Relaxed structures: Si0.78125Ge0.21875/Si0.90625Sn0.09375 on Si(001)

Each layer is strained to the substrate's lattice, and an alloy is one quasirandom cell.

A superlattice of the two layers (Ge9Si84Sn3), relaxed in r2SCAN:
96
Lattice="7.682 0 0 0 7.682 0 0 0 33.3415" pbc="T T T"
Si 3.855 0.011 0.647
Ge 3.857 3.837 0.662
Si 7.664 3.849 0.69
Si 7.666 7.681 0.663
Si 1.92 0.022 1.996
Si 5.761 0.002 2.046
Si 1.903 3.825 2.041
Si 5.777 3.844 2.087
Si 1.914 1.908 3.4
Si 5.767 1.913 3.427
Ge 1.922 5.779 3.415
Si 5.761 5.775 3.436
Si 0.007 1.913 4.791
Si 3.834 1.891 4.769
Si 3.859 5.794 4.812
Si 7.665 5.773 4.816
Si -0.001 0.007 6.178
Si 3.842 0.015 6.191
Si 0.024 3.837 6.155
Ge 3.817 3.83 6.167
Si 1.911 0.021 7.547
Si 5.771 0.026 7.551
Si 1.89 3.821 7.572
Ge 5.794 3.818 7.579
Si 1.886 1.911 8.938
Si 5.796 1.887 8.963
Ge 1.912 5.77 8.963
Ge 5.769 5.8 8.99
Ge 3.838 1.887 10.322
Si 0.003 1.907 10.353
Si 0.008 5.771 10.403
Si 3.833 5.789 10.376
Si 0 3.827 11.732
Si 0.006 0.01 11.756
Ge 3.841 3.851 11.757
Si 3.836 7.668 11.768
Si 1.917 0.023 13.127
Si 1.89 3.811 13.13
Si 5.793 3.836 13.133
Si 5.766 7.68 13.126
Si 1.916 1.918 14.518
Si 5.767 1.919 14.493
Ge 1.909 5.758 14.516
Si 5.775 5.755 14.496
Si 3.855 1.924 15.867
Si 7.669 1.917 15.88
Si 3.876 5.75 15.881
Si 7.649 5.757 15.911
Si 3.866 7.68 17.226
Si 7.658 0.004 17.253
Si 3.855 3.834 17.252
Si 7.67 3.828 17.266
Si 1.931 0.001 18.553
Si 1.928 3.831 18.61
Si 5.753 7.679 18.648
Si 5.756 3.834 18.651
Si 1.923 5.789 19.924
Si 1.939 1.883 19.95
Si 5.747 1.914 20.022
Si 5.758 5.757 20.03
Si 0.032 1.888 21.32
Si 0.054 5.779 21.34
Si 3.786 5.778 21.348
Si 3.812 1.89 21.385
Si 0.146 3.818 22.629
Si 0.033 0.008 22.74
Si 3.692 3.849 22.68
Si 3.815 7.656 22.789
Sn 5.782 3.916 24.075
Si 5.789 7.613 24.081
Si 1.9 0.019 24.192
Si 1.893 3.812 24.179
Si 1.811 5.757 25.503
Si 1.912 1.918 25.633
Si 5.895 5.886 25.606
Sn 5.745 1.814 25.753
Si 0.042 5.79 27.04
Sn 3.823 5.786 27.042
Si 0.14 1.914 27.164
Si 3.681 1.905 27.186
Si 0.028 3.873 28.459
Si 0.059 7.668 28.492
Si 3.784 0.085 28.619
Si 3.811 3.763 28.573
Si 5.792 0.022 29.852
Si 5.785 3.826 29.853
Si 1.894 3.858 29.916
Si 1.886 7.674 29.965
Si 5.798 1.923 31.245
Si 5.767 5.766 31.216
Si 1.884 1.935 31.289
Si 1.91 5.756 31.305
Si 3.855 1.906 32.589
Si 3.86 5.784 32.613
Si 7.658 5.756 32.642
Si 7.666 1.932 32.668
